Relaxed structures: Cmcm TiSi2(010) on F-43m TiCoSb(110)

6 cells of TiSi2(010) on 3 of TiCoSb(110), with [001] along [1-1-2]; the film is strained by +0.4% and −4.3% in the plane and +1.7% along its normal. The learned potential PET-MAD placed the film on the substrate, for up to three pairs of terminations. DFT then relaxed up to 6 Å on each side of the interface, with the rest of the substrate held and the rest of the film rigid, and the same atoms of each slab alone.

The strained slab of Cmcm TiSi2(010) alone (48 Si and 24 Ti atoms), relaxed in r2SCAN+rVV10:
72
Lattice="4.1292 5.8395 0 -8.2583 5.8395 0 0 0 25.6" pbc="T T F"
Si -1.838 9.753 6.225
Si 1.643 2.912 6.251
Ti -6.292 6.33 6.868
Ti -4.224 9.254 6.868
Ti -0.719 2.462 6.956
Ti -3.613 4.367 6.955
Ti 1.279 5.289 6.956
Ti -1.481 7.382 6.955
Si -1.152 4.888 7.361
Si 0.95 7.781 7.361
Si 3.711 5.829 7.481
Si -3.91 6.838 7.485
Si 0.691 1.582 8.855
Si 2.579 4.251 8.855
Si -5.02 5.246 8.859
Si -2.779 8.415 8.859
Si -2.164 3.414 8.985
Si -0.1 6.333 8.985
Ti 0.207 3.926 9.704
Ti -2.531 5.863 9.652
Ti 2.331 6.804 9.651
Ti -5.201 7.751 9.707
Ti -0.407 8.741 9.704
Ti -3.258 10.756 9.707
Si -0.784 2.439 11.65
Si -3.546 4.389 11.65
Si 1.279 5.357 11.65
Si 1.629 2.921 11.71
Si -1.135 4.875 11.713
Si 3.687 5.846 11.718
Si -6.294 6.334 11.652
Si -3.887 6.822 11.718
Si -1.479 7.311 11.65
Si 0.935 7.792 11.713
Si -4.229 9.254 11.652
Si -1.829 9.746 11.709
Ti 0.588 1.468 13.687
Ti -2.165 3.414 13.687
Ti 2.652 4.387 13.687
Ti -4.918 5.361 13.687
Ti -0.1 6.334 13.687
Ti -2.853 8.28 13.687
Si 0.244 3.901 14.348
Si -2.509 5.847 14.348
Si 2.308 6.821 14.348
Si -5.262 7.794 14.348
Si -0.444 8.767 14.348
Si -3.197 10.714 14.348
Si -0.789 2.439 15.937
Si -3.542 4.385 15.937
Si 1.275 5.359 15.937
Si -6.295 6.332 15.937
Si -1.477 7.305 15.937
Si -4.23 9.252 15.937
Ti 1.621 2.925 16.504
Ti -1.132 4.871 16.504
Ti 3.686 5.844 16.504
Ti -3.884 6.818 16.504
Ti 0.933 7.791 16.504
Ti -1.82 9.737 16.504
Si 0.595 1.465 18.538
Si -2.158 3.411 18.538
Si 2.66 4.385 18.538
Si -4.91 5.358 18.538
Si -0.093 6.331 18.538
Si -2.846 8.278 18.538
Si 0.246 3.9 18.562
Si -2.507 5.846 18.562
Si 2.311 6.819 18.562
Si -5.26 7.793 18.562
Si -0.442 8.766 18.562
Si -3.195 10.712 18.562

The interface (33 Co, 33 Sb, 48 Si and 57 Ti atoms), relaxed in r2SCAN+rVV10:
171
Lattice="4.1292 5.8395 0 -8.2583 5.8395 0 0 0 48" pbc="T T F"
Sb -0.004 2.806 6.572
Sb -4.133 8.646 6.572
Sb -0.004 8.646 6.572
Co -2.069 4.296 6.919
Co 2.061 4.296 6.919
Ti -4.13 5.751 6.885
Ti -0.001 5.751 6.885
Co -2.069 10.136 6.919
Ti -4.13 11.59 6.885
Ti -2.063 2.92 8.73
Ti -6.192 8.759 8.73
Ti -2.063 8.759 8.73
Co -0.003 1.406 8.799
Sb -6.196 5.836 8.846
Sb -2.067 5.836 8.846
Sb 2.063 5.836 8.846
Co -4.132 7.245 8.799
Co -0.003 7.245 8.799
Sb -0.002 2.91 10.837
Sb -4.131 8.75 10.837
Sb -0.002 8.75 10.837
Co -2.066 4.369 10.889
Co 2.063 4.369 10.889
Ti -4.128 5.83 10.877
Ti 0.001 5.83 10.877
Co -2.066 10.209 10.889
Ti -4.128 11.67 10.877
Co 0 1.46 12.913
Ti -2.065 2.92 12.913
Ti 2.065 2.92 12.913
Sb -6.194 5.84 12.913
Sb -2.065 5.84 12.913
Sb 2.065 5.84 12.913
Co -4.129 7.299 12.913
Co 0 7.299 12.913
Ti -2.065 8.759 12.913
Ti 0 0 14.977
Sb -4.129 2.92 14.977
Sb 0 2.92 14.977
Co -6.194 4.38 14.977
Co -2.065 4.38 14.977
Co 2.065 4.38 14.977
Ti -4.129 5.84 14.977
Ti 0 5.84 14.977
Sb -4.129 8.759 14.977
Co 0 1.46 17.042
Ti -2.065 2.92 17.042
Ti 2.065 2.92 17.042
Sb -6.194 5.84 17.042
Sb -2.065 5.84 17.042
Sb 2.065 5.84 17.042
Co -4.129 7.299 17.042
Co 0 7.299 17.042
Ti -2.065 8.759 17.042
Ti 0 0 19.107
Sb -4.129 2.92 19.107
Sb 0 2.92 19.107
Co -6.194 4.38 19.107
Co -2.065 4.38 19.107
Co 2.065 4.38 19.107
Ti -4.129 5.84 19.107
Ti 0 5.84 19.107
Sb -4.129 8.759 19.107
Co 0 1.46 21.171
Ti -2.065 2.92 21.171
Ti 2.065 2.92 21.171
Sb -6.194 5.84 21.171
Sb -2.065 5.84 21.171
Sb 2.065 5.84 21.171
Co -4.129 7.299 21.171
Co 0 7.299 21.171
Ti -2.065 8.759 21.171
Sb -4.112 2.938 23.216
Sb -0.001 2.925 23.215
Co 2.064 4.365 23.2
Ti -8.242 5.842 23.23
Ti -0.023 5.851 23.221
Sb -4.124 8.758 23.223
Co -6.188 4.38 23.282
Co -2.054 4.393 23.25
Ti -4.141 5.844 23.271
Co -0.05 1.448 25.242
Sb 2.034 5.82 25.21
Ti -2.055 2.936 25.283
Co -4.125 7.267 25.262
Co 0.006 7.347 25.289
Ti -6.188 8.719 25.252
Ti -2.009 8.736 25.254
Sb -6.261 5.817 25.423
Sb -2.037 5.84 25.352
Co 2.092 4.264 27.227
Sb -4.012 8.813 27.205
Sb -0.007 2.905 27.281
Sb -4.013 2.926 27.389
Ti -4.196 5.862 27.419
Ti 0.202 5.875 27.395
Ti 3.751 5.967 27.422
Co -1.983 4.518 27.471
Co -6.28 4.509 27.701
Si -2.402 6.244 29.01
Si -5.857 8.478 29.043
Si 1.918 7.279 29.122
Si -0.46 4.548 29.45
Si -3.464 11.157 29.547
Si -1.093 9.512 29.579
Ti -3.365 8.618 30.048
Ti 0.094 2.004 30.086
Ti 2.179 4.967 30.065
Ti -5.291 6.074 30.148
Ti -0.398 7.101 30.145
Ti -2.754 3.846 30.152
Si 1.173 3.493 32.029
Si -1.576 5.434 32.043
Si 3.238 6.396 32.035
Si -2.26 10.315 32.04
Si -1.246 2.992 32.114
Si -3.977 4.976 32.136
Si 0.843 5.928 32.12
Si -6.73 6.913 32.117
Si -4.325 7.39 32.105
Si -1.927 7.856 32.119
Si -4.675 9.791 32.067
Si 0.492 8.364 32.152
Ti -0.199 4.464 34.109
Ti -2.945 6.411 34.143
Ti 1.871 7.376 34.144
Ti -5.706 8.365 34.136
Ti -0.898 9.335 34.128
Ti -3.637 11.27 34.096
Si 0.145 2.031 34.748
Si -2.607 3.978 34.748
Si 2.21 4.951 34.748
Si -5.36 5.924 34.748
Si -0.543 6.897 34.748
Si -3.296 8.844 34.748
Si 1.179 3.49 36.316
Si -1.574 5.436 36.316
Si 3.243 6.41 36.316
Si -4.327 7.383 36.316
Si 0.491 8.356 36.316
Si -2.262 10.303 36.316
Ti -1.228 3.003 36.932
Ti -3.981 4.949 36.932
Ti 0.837 5.923 36.932
Ti -6.734 6.896 36.932
Ti -1.916 7.869 36.932
Ti -4.669 9.816 36.932
Si -0.195 4.465 38.916
Si -2.947 6.411 38.916
Si 1.87 7.384 38.916
Si -5.7 8.358 38.916
Si -0.883 9.331 38.916
Si -3.635 11.277 38.916
Si 0.149 2.031 38.974
Si -2.604 3.977 38.974
Si 2.214 4.951 38.974
Si -5.356 5.924 38.974
Si -0.539 6.897 38.974
Si -3.292 8.844 38.974
Ti 1.178 3.487 40.915
Ti -1.575 5.433 40.915
Ti 3.242 6.407 40.915
Ti -4.328 7.38 40.915
Ti 0.489 8.353 40.915
Ti -2.263 10.3 40.915
Si -1.23 3 41.562
Si -3.983 4.946 41.562
Si 0.834 5.92 41.562
Si -6.736 6.893 41.562
Si -1.918 7.866 41.562
Si -4.671 9.813 41.562

The strained slab of Cmcm TiSi2(010) alone (48 Si and 24 Ti atoms), relaxed in r2SCAN+rVV10:
72
Lattice="4.1292 5.8395 0 -8.2583 5.8395 0 0 0 25.6" pbc="T T F"
Si -0.193 4.44 6.886
Si -2.946 6.387 6.885
Si 1.871 7.36 6.885
Si -5.699 8.333 6.886
Si -0.882 9.307 6.885
Si -3.634 11.253 6.885
Ti 0.151 2.007 7.383
Ti -2.602 3.954 7.383
Ti 2.215 4.927 7.383
Ti -5.355 5.9 7.383
Ti -0.537 6.874 7.383
Ti -3.29 8.82 7.383
Si -1.226 2.98 9.386
Si 1.182 3.467 9.351
Si -3.978 4.927 9.386
Si -1.57 5.414 9.351
Si 0.838 5.9 9.386
Si 3.247 6.387 9.351
Si -6.731 6.873 9.386
Si -4.323 7.36 9.351
Si -1.914 7.847 9.386
Si 0.494 8.334 9.351
Si -4.667 9.793 9.386
Si -2.258 10.28 9.351
Ti -0.194 4.441 11.37
Ti -2.947 6.387 11.37
Ti 1.87 7.361 11.37
Ti -5.7 8.334 11.37
Ti -0.883 9.307 11.37
Ti -3.635 11.254 11.37
Si 0.149 2.008 12.022
Si -2.604 3.954 12.022
Si 2.214 4.928 12.022
Si -5.356 5.901 12.022
Si -0.539 6.874 12.022
Si -3.292 8.821 12.022
Si 1.183 3.466 13.59
Si -1.57 5.413 13.59
Si 3.247 6.386 13.59
Si -4.323 7.359 13.59
Si 0.494 8.333 13.59
Si -2.258 10.279 13.59
Ti -1.224 2.979 14.206
Ti -3.977 4.926 14.206
Ti 0.84 5.899 14.206
Ti -6.73 6.872 14.206
Ti -1.912 7.846 14.206
Ti -4.665 9.792 14.206
Si 0.153 2.007 16.248
Si -2.6 3.954 16.248
Si -0.191 4.441 16.19
Si 2.217 4.927 16.248
Si -5.353 5.9 16.248
Si -2.944 6.388 16.19
Si -0.535 6.874 16.248
Si 1.874 7.361 16.19
Si -5.696 8.334 16.19
Si -3.288 8.82 16.248
Si -0.879 9.307 16.19
Si -3.632 11.254 16.19
Ti 1.181 3.463 18.188
Ti -1.571 5.41 18.188
Ti 3.246 6.383 18.188
Ti -4.324 7.356 18.188
Ti 0.493 8.33 18.188
Ti -2.259 10.276 18.188
Si -1.226 2.977 18.835
Si -3.979 4.923 18.835
Si 0.838 5.896 18.835
Si -6.732 6.87 18.835
Si -1.915 7.843 18.835
Si -4.667 9.789 18.835

The interface (33 Co, 33 Sb, 48 Si and 57 Ti atoms), relaxed in r2SCAN+rVV10:
171
Lattice="4.1292 5.8395 0 -8.2583 5.8395 0 0 0 48" pbc="T T F"
Sb -0.004 2.806 6.712
Sb -4.133 8.646 6.712
Sb -0.004 8.646 6.712
Ti -4.13 5.751 7.025
Ti -0.001 5.751 7.025
Ti -4.13 11.59 7.025
Co -2.069 4.296 7.059
Co 2.061 4.296 7.059
Co -2.069 10.136 7.059
Co -0.003 1.406 8.939
Ti -2.063 2.92 8.87
Co -4.132 7.245 8.939
Co -0.003 7.245 8.939
Ti -6.192 8.759 8.87
Ti -2.063 8.759 8.87
Sb -6.196 5.836 8.986
Sb -2.067 5.836 8.986
Sb 2.063 5.836 8.986
Sb -0.002 2.91 10.977
Co -2.066 4.369 11.028
Co 2.063 4.369 11.028
Ti -4.128 5.83 11.017
Ti 0.001 5.83 11.017
Sb -4.131 8.75 10.977
Sb -0.002 8.75 10.977
Co -2.066 10.209 11.028
Ti -4.128 11.67 11.017
Co 0 1.46 13.053
Ti -2.065 2.92 13.053
Ti 2.065 2.92 13.053
Sb -6.194 5.84 13.053
Sb -2.065 5.84 13.053
Sb 2.065 5.84 13.053
Co -4.129 7.299 13.053
Co 0 7.299 13.053
Ti -2.065 8.759 13.053
Ti 0 0 15.117
Sb -4.129 2.92 15.117
Sb 0 2.92 15.117
Co -6.194 4.38 15.117
Co -2.065 4.38 15.117
Co 2.065 4.38 15.117
Ti -4.129 5.84 15.117
Ti 0 5.84 15.117
Sb -4.129 8.759 15.117
Co 0 1.46 17.182
Ti -2.065 2.92 17.182
Ti 2.065 2.92 17.182
Sb -6.194 5.84 17.182
Sb -2.065 5.84 17.182
Sb 2.065 5.84 17.182
Co -4.129 7.299 17.182
Co 0 7.299 17.182
Ti -2.065 8.759 17.182
Ti 0 0 19.246
Sb -4.129 2.92 19.246
Sb 0 2.92 19.246
Co -6.194 4.38 19.246
Co -2.065 4.38 19.246
Co 2.065 4.38 19.246
Ti -4.129 5.84 19.246
Ti 0 5.84 19.246
Sb -4.129 8.759 19.246
Co 0 1.46 21.311
Ti -2.065 2.92 21.311
Ti 2.065 2.92 21.311
Sb -6.194 5.84 21.311
Sb -2.065 5.84 21.311
Sb 2.065 5.84 21.311
Co -4.129 7.299 21.311
Co 0 7.299 21.311
Ti -2.065 8.759 21.311
Sb -0.014 2.939 23.334
Sb -4.123 8.78 23.328
Ti 0.005 0.014 23.391
Sb -4.128 2.94 23.367
Co -2.05 4.4 23.412
Co 2.058 4.387 23.396
Ti -4.126 5.848 23.379
Ti -0.003 5.87 23.407
Co -2.071 10.217 23.384
Ti 2.039 2.894 25.307
Co -4.152 7.271 25.282
Co 0.013 1.456 25.368
Ti -2.02 2.95 25.418
Co 0.04 7.343 25.415
Ti -2.11 8.775 25.447
Sb -6.182 5.812 25.49
Sb 2.081 5.846 25.5
Sb -2.077 5.87 25.547
Sb 0.055 3.009 27.317
Sb -4.085 3.153 27.315
Sb -4.27 8.691 27.254
Ti 0.029 6.135 27.633
Ti -4.019 11.454 27.569
Co 2.098 4.48 27.662
Ti -4.303 5.878 27.871
Co -1.895 3.947 28.505
Co -2.208 8.904 28.559
Si 1.811 5.825 29.552
Si -5.825 6.875 29.715
Si 2.059 3.432 29.778
Si 0.098 0.579 29.948
Si -2.74 2.379 29.864
Si -0.704 5.388 29.926
Si -3.368 7.371 29.862
Si -0.375 2.981 30.019
Si -5.424 4.498 29.979
Si -3.088 4.971 30.036
Si -0.979 7.786 29.995
Si -3.679 9.881 29.984
Ti -1.324 1.479 31.89
Ti 0.769 4.449 31.871
Ti -4.777 8.355 31.852
Ti -4.063 3.432 31.953
Ti -6.809 5.444 31.974
Ti -2.003 6.386 31.97
Si -1.642 3.928 32.526
Si -2.36 8.831 32.526
Si 1.087 2.025 32.57
Si 3.165 4.917 32.564
Si -4.415 5.911 32.553
Si 0.417 6.848 32.582
Si 0.059 0.548 34.124
Si -2.682 2.491 34.127
Si 2.126 3.468 34.133
Si -5.445 4.437 34.122
Si -0.624 5.396 34.122
Si -3.384 7.368 34.119
Ti -0.283 2.978 34.752
Ti -3.035 4.925 34.752
Ti 1.782 5.898 34.752
Ti -5.788 6.871 34.752
Ti -0.971 7.844 34.752
Ti -3.723 9.791 34.752
Si -1.314 1.518 36.738
Si -4.067 3.465 36.738
Si 0.75 4.438 36.738
Si -6.82 5.411 36.738
Si -2.002 6.385 36.738
Si -4.755 8.331 36.738
Si 1.093 2.005 36.758
Si -1.659 3.951 36.758
Si 3.158 4.924 36.758
Si -4.412 5.898 36.758
Si 0.405 6.871 36.758
Si -2.348 8.817 36.758
Ti 0.06 0.542 38.708
Ti -2.693 2.489 38.708
Ti 2.125 3.462 38.708
Ti -5.445 4.435 38.708
Ti -0.628 5.408 38.708
Ti -3.381 7.355 38.708
Si -0.284 2.976 39.434
Si -3.037 4.922 39.434
Si 1.78 5.896 39.434
Si -5.79 6.869 39.434
Si -0.972 7.842 39.434
Si -3.725 9.789 39.434
Si -1.317 1.515 41.145
Si -4.07 3.462 41.145
Si 0.748 4.435 41.145
Si -6.822 5.408 41.145
Si -2.005 6.382 41.145
Si -4.758 8.328 41.145
Ti 1.092 2.001 41.4
Ti -1.661 3.947 41.4
Ti 3.157 4.92 41.4
Ti -4.413 5.894 41.4
Ti 0.404 6.867 41.4
Ti -2.349 8.813 41.4

The strained slab of Cmcm TiSi2(010) alone (48 Si and 24 Ti atoms), relaxed in r2SCAN+rVV10:
72
Lattice="4.1292 5.8395 0 -8.2583 5.8395 0 0 0 25.6" pbc="T T F"
Si 0.064 0.72 6.966
Si -2.689 2.666 6.967
Si -0.281 3.153 7.027
Si 2.128 3.639 6.966
Si -5.441 4.612 6.966
Si -3.032 5.099 7.027
Si -0.624 5.586 6.966
Si 1.784 6.073 7.027
Si -5.784 7.045 7.027
Si -3.376 7.532 6.966
Si -0.967 8.018 7.027
Si -3.72 9.965 7.027
Ti -1.313 1.693 9.113
Ti -4.065 3.639 9.113
Ti 0.752 4.613 9.113
Ti -6.818 5.586 9.113
Ti -2.001 6.559 9.113
Ti -4.753 8.505 9.113
Si 1.096 2.179 9.616
Si -1.657 4.126 9.616
Si 3.161 5.099 9.616
Si -4.409 6.072 9.616
Si 0.408 7.046 9.617
Si -2.345 8.992 9.616
Si 0.064 0.72 11.236
Si -2.689 2.666 11.236
Si 2.128 3.639 11.236
Si -5.442 4.612 11.236
Si -0.624 5.586 11.236
Si -3.377 7.532 11.236
Ti -0.28 3.153 11.911
Ti -3.033 5.099 11.911
Ti 1.784 6.072 11.911
Ti -5.786 7.046 11.911
Ti -0.968 8.019 11.911
Ti -3.721 9.966 11.911
Si -1.312 1.693 13.897
Si 1.096 2.179 13.916
Si -4.065 3.639 13.897
Si -1.657 4.126 13.916
Si 0.753 4.613 13.897
Si 3.16 5.099 13.916
Si -6.817 5.586 13.897
Si -4.41 6.072 13.916
Si -2 6.559 13.897
Si 0.408 7.045 13.916
Si -4.753 8.506 13.897
Si -2.345 8.992 13.916
Ti 0.062 0.717 15.867
Ti -2.69 2.663 15.867
Ti 2.127 3.636 15.867
Ti -5.443 4.61 15.867
Ti -0.626 5.583 15.867
Ti -3.378 7.529 15.867
Si -0.282 3.15 16.592
Si -3.035 5.097 16.592
Si 1.783 6.07 16.592
Si -5.788 7.044 16.592
Si -0.97 8.017 16.592
Si -3.723 9.963 16.592
Si -1.315 1.69 18.304
Si -4.067 3.636 18.304
Si 0.75 4.61 18.304
Si -6.82 5.583 18.304
Si -2.003 6.556 18.304
Si -4.756 8.503 18.304
Ti 1.094 2.175 18.558
Ti -1.658 4.122 18.558
Ti 3.159 5.095 18.558
Ti -4.411 6.068 18.558
Ti 0.406 7.042 18.558
Ti -2.346 8.988 18.558
